Relaxed crystal structures

RbAlH2 (Cmcm), relaxed in r2SCAN+rVV10:
{"group": "Cmcm", "cell": {"a": 5.666, "b": 12.376, "c": 4.76}, "sites": [["Rb", "4c", 0, 0.1492, 0.25], ["Al", "4c", 0, 0.4495, 0.25], ["H", "8g", 0.2246, 0.3621, 0.25]]}
